Relaxed structures: P-4m2 InGaAs2(001) [zincblende (100)] on P43212 ZnP2(001)

8 cells of InGaAs2(001) on 5 of ZnP2(001), with [110] along [120]; the film is strained by −3.6% and −3.6% in the plane and +3.5% along its normal. The learned potential PET-MAD placed the film on the substrate, for up to three pairs of terminations. DFT then relaxed up to 6 Å on each side of the interface, with the rest of the substrate held and the rest of the film rigid, and the same atoms of each slab alone.

The interface (64 As, 32 Ga, 32 In, 80 P and 40 Zn atoms), relaxed in r2SCAN+rVV10:
248
Lattice="5.0366 10.0732 0 -10.0732 5.0366 0 0 0 56" pbc="T T F"
P -1.407 1.012 7.557
P -6.443 6.048 7.557
P -1.407 6.048 7.557
P -6.443 11.085 7.557
P -1.407 11.085 7.557
Zn -8.041 4.403 7.964
Zn -3.005 4.403 7.964
Zn 2.032 4.403 7.964
Zn -3.005 9.44 7.964
Zn 2.032 9.44 7.964
P -2.405 2.392 8.906
P -7.441 7.429 8.906
P -2.405 7.429 8.906
P 2.632 7.429 8.906
P -2.405 12.465 8.906
P -10.039 5.072 8.952
P -5.003 5.072 8.952
P 0.034 5.072 8.952
P -5.003 10.109 8.952
P 0.034 10.109 8.952
P -9.102 6.626 10.15
P -4.066 6.626 10.15
P 0.971 6.626 10.15
P -4.066 11.663 10.15
P 0.971 11.663 10.15
Zn -5.735 3.268 10.296
Zn -0.698 3.268 10.296
Zn -5.735 8.305 10.296
Zn -0.698 8.305 10.296
Zn -5.735 13.341 10.296
Zn -8.33 5.718 12.149
Zn -3.293 5.718 12.149
Zn 1.743 5.718 12.149
Zn -3.293 10.755 12.149
Zn 1.743 10.755 12.149
P -6.642 4.037 12.303
P -1.606 4.037 12.303
P -6.642 9.074 12.303
P -1.606 9.074 12.303
P 3.431 9.074 12.303
P -2.477 2.422 13.532
P -5.078 4.94 13.497
P -0.042 4.94 13.497
P -7.513 7.459 13.532
P -2.477 7.459 13.532
P 2.56 7.459 13.532
P -5.078 9.977 13.497
P -0.042 9.977 13.497
P -2.477 12.495 13.532
P -5.078 15.014 13.497
P -0.913 1.519 14.726
P -5.949 6.556 14.726
P -0.913 6.556 14.726
P -5.949 11.592 14.726
P -0.913 11.592 14.726
Zn -4.262 3.2 14.88
Zn 0.775 3.2 14.88
Zn -4.262 8.236 14.88
Zn 0.775 8.236 14.88
Zn -4.262 13.273 14.88
Zn -6.873 5.811 16.741
Zn -1.837 5.811 16.741
Zn -6.873 10.848 16.741
Zn -1.837 10.848 16.741
Zn 3.2 10.848 16.741
P -3.518 4.124 16.895
P 1.519 4.124 16.895
P -3.518 9.16 16.895
P 1.519 9.161 16.895
P -3.518 14.197 16.895
P -2.615 2.56 18.089
P -5.133 4.995 18.123
P -0.096 4.995 18.123
P -7.651 7.597 18.089
P -2.615 7.597 18.089
P 2.422 7.597 18.089
P -5.133 10.032 18.123
P -0.096 10.032 18.123
P 4.94 10.032 18.123
P -2.615 12.633 18.089
P -6.043 3.442 19.343
P -0.999 3.427 19.325
P -6.01 8.447 19.312
P -1.012 8.476 19.322
P 4.041 8.464 19.314
Zn 0.661 6.796 19.43
Zn 0.693 1.754 19.466
Zn -4.335 6.748 19.493
Zn -4.357 11.818 19.474
Zn 0.678 11.829 19.474
Zn -6.746 9.391 21.296
Zn -1.806 9.407 21.315
Zn 3.254 9.406 21.282
Zn -1.757 4.283 21.37
Zn -6.775 4.371 21.389
P 1.632 6.012 21.366
P -3.461 5.964 21.534
P -8.443 6.093 21.493
P -3.506 11.098 21.526
P 1.582 11.05 21.484
P -0.028 0.205 22.608
P 0.1 5.121 22.598
P 2.395 7.668 22.615
P 0.022 10.075 22.643
P -7.508 7.669 22.729
P -2.611 7.651 22.694
P -5.042 10.139 22.737
P -2.499 2.521 22.775
P -5.01 5.124 22.827
P -2.661 12.727 22.757
Zn -0.683 6.934 23.831
Zn -0.754 11.913 23.819
P -4.303 13.668 23.814
P -4.037 3.459 23.922
P 1.086 3.694 23.935
P -4.019 8.638 23.969
P 0.995 8.59 23.975
Zn -5.983 11.939 24.016
Zn -0.611 1.926 24.192
Zn -5.715 6.986 24.185
Ga -7.432 9.758 25.642
Ga -3.911 14.404 26.005
Ga -4.18 2.879 26.243
As 2.755 7.033 26.341
Ga -1.606 7.28 26.419
As 1.398 10.668 26.408
As 0.074 1.348 26.508
As -0.87 5.089 26.471
As -6.221 7.885 26.491
As -2.323 9.464 26.517
As -5.054 4.93 26.892
As -3.109 12.41 26.866
In 0.915 6.152 28.205
In -8.125 7.319 28.184
In -4.245 8.623 28.157
In -0.386 9.972 28.248
In -5.387 12.278 28.201
In -1.834 0.932 28.293
In -2.882 4.872 28.354
In -6.645 3.653 28.52
As -2.251 2.918 29.931
As 1.488 4.227 29.875
As -3.539 6.805 29.93
As 0.253 8.036 29.889
As 4.028 9.156 29.902
As -4.803 10.452 29.937
As -7.388 5.592 29.991
As -0.988 11.752 30.02
Ga -4.167 2.328 31.34
Ga -0.389 3.588 31.34
Ga -9.204 4.847 31.34
Ga -5.426 6.106 31.34
Ga -1.649 7.365 31.34
Ga 2.129 8.624 31.34
Ga -6.685 9.883 31.34
Ga -2.908 11.143 31.34
As 0.24 1.699 32.751
As -4.796 4.217 32.751
As -1.019 5.476 32.751
As 2.758 6.736 32.751
As -6.056 7.995 32.751
As -2.278 9.254 32.751
As 1.499 10.513 32.751
As -3.537 13.031 32.751
In -1.649 1.069 34.409
In -6.685 3.588 34.409
In -2.908 4.847 34.409
In 0.87 6.106 34.409
In -7.944 7.365 34.409
In -4.167 8.624 34.409
In -0.39 9.883 34.409
In -5.426 12.402 34.409
As -2.278 2.958 36.067
As 1.499 4.217 36.067
As -7.315 5.476 36.067
As -3.537 6.736 36.067
As 0.24 7.995 36.067
As 4.018 9.254 36.067
As -4.796 10.513 36.067
As -1.019 11.772 36.067
Ga -4.167 2.328 37.478
Ga -0.389 3.588 37.478
Ga -9.204 4.847 37.478
Ga -5.426 6.106 37.478
Ga -1.649 7.365 37.478
Ga 2.129 8.624 37.478
Ga -6.685 9.883 37.478
Ga -2.908 11.143 37.478
As 0.24 1.699 38.889
As -4.796 4.217 38.889
As -1.019 5.476 38.889
As 2.758 6.736 38.889
As -6.056 7.995 38.889
As -2.278 9.254 38.889
As 1.499 10.513 38.889
As -3.537 13.031 38.889
In -1.649 1.069 40.547
In -6.685 3.588 40.547
In -2.908 4.847 40.547
In 0.87 6.106 40.547
In -7.944 7.365 40.547
In -4.167 8.624 40.547
In -0.39 9.883 40.547
In -5.426 12.402 40.547
As -2.278 2.958 42.205
As 1.499 4.217 42.205
As -7.315 5.476 42.205
As -3.537 6.736 42.205
As 0.24 7.995 42.205
As 4.018 9.254 42.205
As -4.796 10.513 42.205
As -1.019 11.772 42.205
Ga -4.167 2.328 43.615
Ga -0.389 3.588 43.615
Ga -9.204 4.847 43.615
Ga -5.426 6.106 43.615
Ga -1.649 7.365 43.615
Ga 2.129 8.624 43.615
Ga -6.685 9.883 43.615
Ga -2.908 11.143 43.615
As 0.242 1.704 45.016
As -4.795 4.223 45.016
As -1.016 5.472 45.017
As 2.76 6.741 45.016
As -6.053 7.99 45.017
As -2.276 9.259 45.016
As 1.502 10.509 45.017
As -3.534 13.027 45.017
In -1.646 1.073 46.695
In -6.682 3.591 46.695
In -2.904 4.846 46.697
In 0.873 6.109 46.695
In -7.941 7.364 46.697
In -4.164 8.628 46.695
In -0.386 9.882 46.697
In -5.423 12.401 46.697
As -2.558 2.864 48.436
As 1.79 4.314 48.435
As -7.595 5.382 48.436
As -3.247 6.833 48.435
As -0.039 7.901 48.436
As 4.308 9.351 48.435
As -5.076 10.419 48.436
As -0.728 11.869 48.435
Ga -0.383 3.591 48.499
Ga -5.42 6.109 48.499
Ga 2.135 8.627 48.499
Ga -2.901 11.146 48.499

The strained slab of P-4m2 InGaAs2(001) [zincblende (100)] alone (64 As, 32 Ga and 32 In atoms), relaxed in r2SCAN+rVV10:
128
Lattice="5.0366 10.0732 0 -10.0732 5.0366 0 0 0 35.84" pbc="T T F"
Ga -4.167 2.378 6.889
Ga -9.204 4.896 6.889
Ga -1.649 7.415 6.889
Ga -6.685 9.933 6.889
As 0.148 2.026 6.965
As -4.888 4.544 6.965
As -0.926 5.249 6.965
As 2.667 7.062 6.965
As -5.963 7.768 6.965
As -2.37 9.581 6.965
As 1.592 10.286 6.965
As -3.445 12.804 6.965
In -1.648 1.118 8.714
In -6.685 3.637 8.714
In -2.907 4.896 8.715
In 0.87 6.155 8.714
In -7.944 7.414 8.715
In -4.167 8.673 8.714
In -0.389 9.933 8.715
In -5.426 12.451 8.715
As -2.279 3.007 10.379
As 1.504 4.268 10.379
As -7.315 5.525 10.379
As -3.533 6.787 10.379
As 0.239 8.043 10.379
As 4.022 9.305 10.379
As -4.797 10.562 10.379
As -1.014 11.823 10.379
Ga -4.165 2.381 11.782
Ga -0.388 3.64 11.782
Ga -9.202 4.899 11.782
Ga -5.425 6.158 11.782
Ga -1.647 7.417 11.782
Ga 2.13 8.677 11.782
Ga -6.684 9.936 11.782
Ga -2.906 11.195 11.782
As 0.242 1.751 13.192
As -4.795 4.269 13.192
As -1.018 5.529 13.192
As 2.76 6.788 13.192
As -6.054 8.047 13.192
As -2.277 9.306 13.192
As 1.501 10.565 13.192
As -3.536 13.084 13.192
In -1.647 1.122 14.85
In -6.684 3.64 14.85
In -2.906 4.899 14.85
In 0.871 6.158 14.85
In -7.943 7.417 14.85
In -4.165 8.677 14.85
In -0.388 9.936 14.85
In -5.425 12.454 14.85
As -2.277 3.01 16.509
As 1.501 4.269 16.509
As -7.313 5.529 16.509
As -3.536 6.788 16.509
As 0.242 8.047 16.509
As 4.019 9.306 16.509
As -4.795 10.565 16.509
As -1.018 11.824 16.509
Ga -4.165 2.381 17.919
Ga -0.388 3.64 17.919
Ga -9.202 4.899 17.919
Ga -5.425 6.158 17.919
Ga -1.647 7.417 17.919
Ga 2.13 8.677 17.919
Ga -6.684 9.936 17.919
Ga -2.906 11.195 17.919
As 0.242 1.751 19.33
As -4.795 4.269 19.33
As -1.018 5.529 19.33
As 2.76 6.788 19.33
As -6.054 8.047 19.33
As -2.277 9.306 19.33
As 1.501 10.565 19.33
As -3.536 13.084 19.33
In -1.647 1.122 20.988
In -6.684 3.64 20.988
In -2.906 4.899 20.988
In 0.871 6.158 20.988
In -7.943 7.417 20.988
In -4.165 8.677 20.988
In -0.388 9.936 20.988
In -5.425 12.454 20.988
As -2.277 3.01 22.646
As 1.501 4.269 22.646
As -7.313 5.529 22.646
As -3.536 6.788 22.646
As 0.242 8.047 22.646
As 4.019 9.306 22.646
As -4.795 10.565 22.646
As -1.018 11.824 22.646
Ga -4.165 2.381 24.057
Ga -0.388 3.64 24.057
Ga -9.202 4.899 24.057
Ga -5.425 6.158 24.057
Ga -1.647 7.417 24.057
Ga 2.13 8.677 24.057
Ga -6.684 9.936 24.057
Ga -2.906 11.195 24.057
As 0.244 1.756 25.457
As -4.793 4.275 25.457
As -1.015 5.524 25.458
As 2.762 6.793 25.457
As -6.051 8.043 25.458
As -2.275 9.311 25.457
As 1.504 10.561 25.458
As -3.533 13.079 25.458
In -1.644 1.125 27.136
In -6.681 3.643 27.136
In -2.903 4.898 27.138
In 0.874 6.162 27.136
In -7.939 7.416 27.138
In -4.163 8.68 27.136
In -0.385 9.935 27.138
In -5.421 12.453 27.138
As -2.556 2.916 28.878
Ga -0.382 3.643 28.94
As 1.792 4.367 28.876
As -7.593 5.435 28.878
Ga -5.418 6.161 28.94
As -3.245 6.885 28.876
As -0.038 7.953 28.878
Ga 2.137 8.68 28.94
As 4.31 9.403 28.876
As -5.075 10.471 28.878
Ga -2.9 11.198 28.94
As -0.727 11.922 28.876

The interface (64 As, 32 Ga, 32 In, 80 P and 40 Zn atoms), relaxed in r2SCAN+rVV10:
248
Lattice="5.0366 10.0732 0 -10.0732 5.0366 0 0 0 56" pbc="T T F"
P -1.407 1.012 7.612
P -6.443 6.048 7.612
P -1.407 6.048 7.612
P -6.443 11.085 7.612
P -1.407 11.085 7.612
Zn -8.041 4.403 8.019
Zn -3.005 4.403 8.019
Zn 2.032 4.403 8.019
Zn -3.005 9.44 8.019
Zn 2.032 9.44 8.019
P -2.405 2.392 8.961
P -10.039 5.072 9.006
P -5.003 5.072 9.006
P 0.034 5.072 9.006
P -7.441 7.429 8.961
P -2.405 7.429 8.961
P 2.632 7.429 8.961
P -5.003 10.109 9.006
P 0.034 10.109 9.006
P -2.405 12.465 8.961
P -9.102 6.626 10.204
P -4.066 6.626 10.204
P 0.971 6.626 10.204
P -4.066 11.663 10.204
P 0.971 11.663 10.204
Zn -5.735 3.268 10.351
Zn -0.698 3.268 10.351
Zn -5.735 8.305 10.351
Zn -0.698 8.305 10.351
Zn -5.735 13.341 10.351
Zn -8.33 5.718 12.204
Zn -3.293 5.718 12.204
Zn 1.743 5.718 12.204
Zn -3.293 10.755 12.204
Zn 1.743 10.755 12.204
P -6.642 4.037 12.358
P -1.606 4.037 12.358
P -6.642 9.074 12.358
P -1.606 9.074 12.358
P 3.431 9.074 12.358
P -2.477 2.422 13.586
P -5.078 4.94 13.552
P -0.042 4.94 13.552
P -7.513 7.459 13.586
P -2.477 7.459 13.586
P 2.56 7.459 13.586
P -5.078 9.977 13.552
P -0.042 9.977 13.552
P -2.477 12.495 13.586
P -5.078 15.014 13.552
P -0.913 1.519 14.78
P -5.949 6.556 14.78
P -0.913 6.556 14.78
P -5.949 11.592 14.78
P -0.913 11.592 14.78
Zn -4.262 3.2 14.934
Zn 0.775 3.2 14.934
Zn -4.262 8.236 14.934
Zn 0.775 8.236 14.934
Zn -4.262 13.273 14.934
Zn -6.873 5.811 16.795
Zn -1.837 5.811 16.795
Zn -6.873 10.848 16.795
Zn -1.837 10.848 16.795
Zn 3.2 10.848 16.795
P -3.518 4.124 16.949
P 1.519 4.124 16.949
P -3.518 9.16 16.949
P 1.519 9.161 16.949
P -3.518 14.197 16.949
P -2.615 2.56 18.143
P -7.651 7.597 18.143
P -2.615 7.597 18.143
P 2.422 7.597 18.143
P -2.615 12.633 18.143
P -5.133 4.995 18.178
P -0.096 4.995 18.178
P -5.133 10.032 18.178
P -0.096 10.032 18.178
P 4.94 10.032 18.178
P -1.01 3.427 19.364
P -6.044 3.459 19.412
P -6.027 8.459 19.406
P -0.982 8.463 19.363
P 4.044 8.454 19.36
Zn 0.684 1.76 19.52
Zn -4.368 6.769 19.519
Zn 0.722 6.76 19.534
Zn -4.358 11.808 19.543
Zn 0.656 11.839 19.488
Zn -1.875 4.335 21.321
Zn 3.241 9.329 21.346
Zn -1.81 9.489 21.267
P 1.562 11.014 21.444
Zn -6.775 4.401 21.486
P 1.749 5.911 21.473
P -8.529 6.041 21.55
P -3.56 5.99 21.569
Zn -6.605 9.22 21.605
P -3.53 11.118 21.626
P 0.07 5.001 22.511
P -2.487 7.641 22.546
P -0.009 10.154 22.644
P -0.073 0.087 22.682
P -2.65 2.572 22.682
P 2.57 7.534 22.771
P -2.589 12.717 22.825
P -5.048 5.257 23.023
P -7.641 7.442 22.994
P -4.913 10.13 23.025
Zn -0.623 6.869 23.659
P 1.004 8.6 23.802
P -4.254 3.369 23.868
P 0.803 3.521 23.919
P -4.112 13.77 23.99
P -3.515 8.718 24.063
Zn -1 1.727 24.16
Zn -0.925 11.738 24.225
Zn -5.778 11.977 24.438
Zn -4.714 6.94 24.972
In -7.742 5.656 25.308
In 2.34 4.689 25.735
In -2.933 3.522 26.05
In -0.148 8.475 26.095
As -2.082 1.123 26.498
As -1.218 10.738 26.541
As 3.828 8.002 26.611
As -7.089 3.591 26.748
As -5.303 8.833 26.659
As 0.251 6.077 26.772
As -3.713 5.749 26.929
As -8.602 7.523 26.987
Ga -3.202 9.74 27.947
Ga 0.829 10.887 28.045
Ga -4.228 13.399 27.986
Ga -0.532 1.96 28.218
Ga -5.461 4.531 28.228
Ga 2.208 7.071 28.155
Ga -1.71 5.909 28.338
Ga -6.775 8.159 28.436
As -2.358 7.923 29.527
As 1.445 8.977 29.521
As -3.627 11.562 29.535
As -4.772 2.632 29.581
As -1.083 3.927 29.594
As -9.865 5.14 29.591
As -7.363 10.204 29.63
As -6.05 6.315 29.726
In -2.955 3.32 31.246
In 0.823 4.579 31.246
In -7.991 5.838 31.246
In -4.214 7.097 31.246
In -0.436 8.357 31.246
In 3.341 9.616 31.246
In -5.473 10.875 31.246
In -1.695 12.134 31.246
As -2.325 1.431 32.904
As -7.362 3.95 32.904
As -3.584 5.209 32.904
As 0.193 6.468 32.904
As -8.621 7.727 32.904
As -4.843 8.986 32.904
As -1.066 10.245 32.904
As -6.102 12.764 32.904
Ga -0.436 2.061 34.315
Ga -5.473 4.579 34.315
Ga -1.695 5.838 34.315
Ga 2.082 7.097 34.315
Ga -6.732 8.357 34.315
Ga -2.955 9.616 34.315
Ga 0.823 10.875 34.315
Ga -4.214 13.393 34.315
As -4.843 2.69 35.726
As -1.066 3.95 35.726
As -9.88 5.209 35.726
As -6.102 6.468 35.726
As -2.325 7.727 35.726
As 1.452 8.986 35.726
As -7.362 10.245 35.726
As -3.584 11.504 35.726
In -2.955 3.32 37.384
In 0.823 4.579 37.384
In -7.991 5.838 37.384
In -4.214 7.097 37.384
In -0.436 8.357 37.384
In 3.341 9.616 37.384
In -5.473 10.875 37.384
In -1.695 12.134 37.384
As -2.325 1.431 39.042
As -7.362 3.95 39.042
As -3.584 5.209 39.042
As 0.193 6.468 39.042
As -8.621 7.727 39.042
As -4.843 8.986 39.042
As -1.066 10.245 39.042
As -6.102 12.764 39.042
Ga -0.436 2.061 40.452
Ga -5.473 4.579 40.452
Ga -1.695 5.838 40.452
Ga 2.082 7.097 40.452
Ga -6.732 8.357 40.452
Ga -2.955 9.616 40.452
Ga 0.823 10.875 40.452
Ga -4.214 13.393 40.452
As -4.843 2.69 41.863
As -1.066 3.95 41.863
As -9.88 5.209 41.863
As -6.102 6.468 41.863
As -2.325 7.727 41.863
As 1.452 8.986 41.863
As -7.362 10.245 41.863
As -3.584 11.504 41.863
In -2.955 3.32 43.521
In 0.823 4.579 43.521
In -7.991 5.838 43.521
In -4.214 7.097 43.521
In -0.436 8.357 43.521
In 3.341 9.616 43.521
In -5.473 10.875 43.521
In -1.695 12.134 43.521
As -2.317 1.414 45.172
As -7.354 3.932 45.172
As -3.586 5.225 45.172
As 0.201 6.451 45.172
As -8.623 7.744 45.172
As -4.835 8.969 45.172
As -1.068 10.262 45.172
As -6.105 12.78 45.172
Ga -0.436 2.063 46.611
Ga -5.472 4.582 46.611
Ga -1.691 5.837 46.613
Ga 2.083 7.1 46.611
Ga -6.728 8.355 46.613
Ga -2.954 9.618 46.611
Ga 0.827 10.874 46.613
Ga -4.21 13.392 46.613
As -4.407 2.838 48.093
As -1.49 3.809 48.093
As -9.443 5.356 48.093
As -6.526 6.327 48.093
As -1.888 7.874 48.093
As 1.029 8.846 48.093
As -6.925 10.393 48.093
As -4.008 11.364 48.093
In 0.835 4.569 48.437
In -4.202 7.087 48.437
In 3.353 9.605 48.437
In -1.684 12.124 48.437

The strained slab of P-4m2 InGaAs2(001) [zincblende (100)] alone (64 As, 32 Ga and 32 In atoms), relaxed in r2SCAN+rVV10:
128
Lattice="5.0366 10.0732 0 -10.0732 5.0366 0 0 0 35.84" pbc="T T F"
In -2.96 3.33 6.827
In -7.996 5.848 6.825
In -0.441 8.366 6.826
In -5.478 10.885 6.826
As 1.308 3.124 7.208
As -3.73 5.642 7.21
As 0.331 6.054 7.208
As 3.826 8.16 7.209
As -4.706 8.573 7.208
As -1.211 10.678 7.208
As 2.849 11.091 7.209
As -2.188 13.61 7.207
Ga -0.439 2.07 8.698
Ga -5.478 4.588 8.698
Ga -1.699 5.847 8.698
Ga 2.078 7.107 8.698
Ga -6.736 8.366 8.698
Ga -2.959 9.625 8.698
Ga 0.819 10.883 8.699
Ga -4.217 13.402 8.698
As -4.833 2.704 10.127
As -1.083 3.954 10.128
As -9.87 5.223 10.127
As -6.119 6.473 10.128
As -2.315 7.741 10.127
As 1.436 8.991 10.128
As -7.352 10.259 10.128
As -3.601 11.509 10.128
In -2.958 3.332 11.78
In 0.819 4.591 11.78
In -7.995 5.85 11.78
In -4.218 7.109 11.78
In -0.44 8.369 11.78
In 3.337 9.628 11.78
In -5.477 10.887 11.78
In -1.699 12.146 11.78
As -2.329 1.443 13.438
As -7.366 3.962 13.438
As -3.588 5.221 13.438
As 0.189 6.48 13.438
As -8.625 7.739 13.438
As -4.847 8.998 13.438
As -1.07 10.257 13.438
As -6.106 12.776 13.438
Ga -0.44 2.073 14.848
Ga -5.477 4.591 14.848
Ga -1.699 5.85 14.848
Ga 2.078 7.109 14.848
Ga -6.736 8.369 14.848
Ga -2.958 9.628 14.848
Ga 0.819 10.887 14.848
Ga -4.218 13.405 14.848
As -4.847 2.702 16.259
As -1.07 3.962 16.259
As -9.884 5.221 16.259
As -6.106 6.48 16.259
As -2.329 7.739 16.259
As 1.448 8.998 16.259
As -7.366 10.257 16.259
As -3.588 11.517 16.259
In -2.958 3.332 17.917
In 0.819 4.591 17.917
In -7.995 5.85 17.917
In -4.218 7.109 17.917
In -0.44 8.369 17.917
In 3.337 9.628 17.917
In -5.477 10.887 17.917
In -1.699 12.146 17.917
As -2.329 1.443 19.575
As -7.366 3.962 19.575
As -3.588 5.221 19.575
As 0.189 6.48 19.575
As -8.625 7.739 19.575
As -4.847 8.998 19.575
As -1.07 10.257 19.575
As -6.106 12.776 19.575
Ga -0.44 2.073 20.986
Ga -5.477 4.591 20.986
Ga -1.699 5.85 20.986
Ga 2.078 7.109 20.986
Ga -6.736 8.369 20.986
Ga -2.958 9.628 20.986
Ga 0.819 10.887 20.986
Ga -4.218 13.405 20.986
As -4.847 2.702 22.397
As -1.07 3.962 22.397
As -9.884 5.221 22.397
As -6.106 6.48 22.397
As -2.329 7.739 22.397
As 1.448 8.998 22.397
As -7.366 10.257 22.397
As -3.588 11.517 22.397
In -2.958 3.332 24.055
In 0.819 4.591 24.055
In -7.995 5.85 24.055
In -4.218 7.109 24.055
In -0.44 8.369 24.055
In 3.337 9.628 24.055
In -5.477 10.887 24.055
In -1.699 12.146 24.055
As -2.321 1.426 25.706
As -7.358 3.944 25.706
As -3.59 5.237 25.705
As 0.197 6.463 25.706
As -8.627 7.756 25.705
As -4.84 8.981 25.706
As -1.072 10.274 25.705
As -6.109 12.792 25.705
Ga -0.44 2.075 27.144
Ga -5.476 4.594 27.144
Ga -1.695 5.849 27.146
Ga 2.079 7.112 27.144
Ga -6.732 8.367 27.146
Ga -2.958 9.63 27.144
Ga 0.823 10.886 27.146
Ga -4.214 13.404 27.146
As -4.41 2.85 28.627
As -1.494 3.821 28.627
As -9.447 5.368 28.627
As -6.53 6.34 28.627
As -1.892 7.887 28.627
As 1.025 8.858 28.627
As -6.929 10.405 28.627
As -4.012 11.376 28.627
In 0.831 4.581 28.971
In -4.206 7.099 28.971
In 3.349 9.617 28.971
In -1.688 12.136 28.971
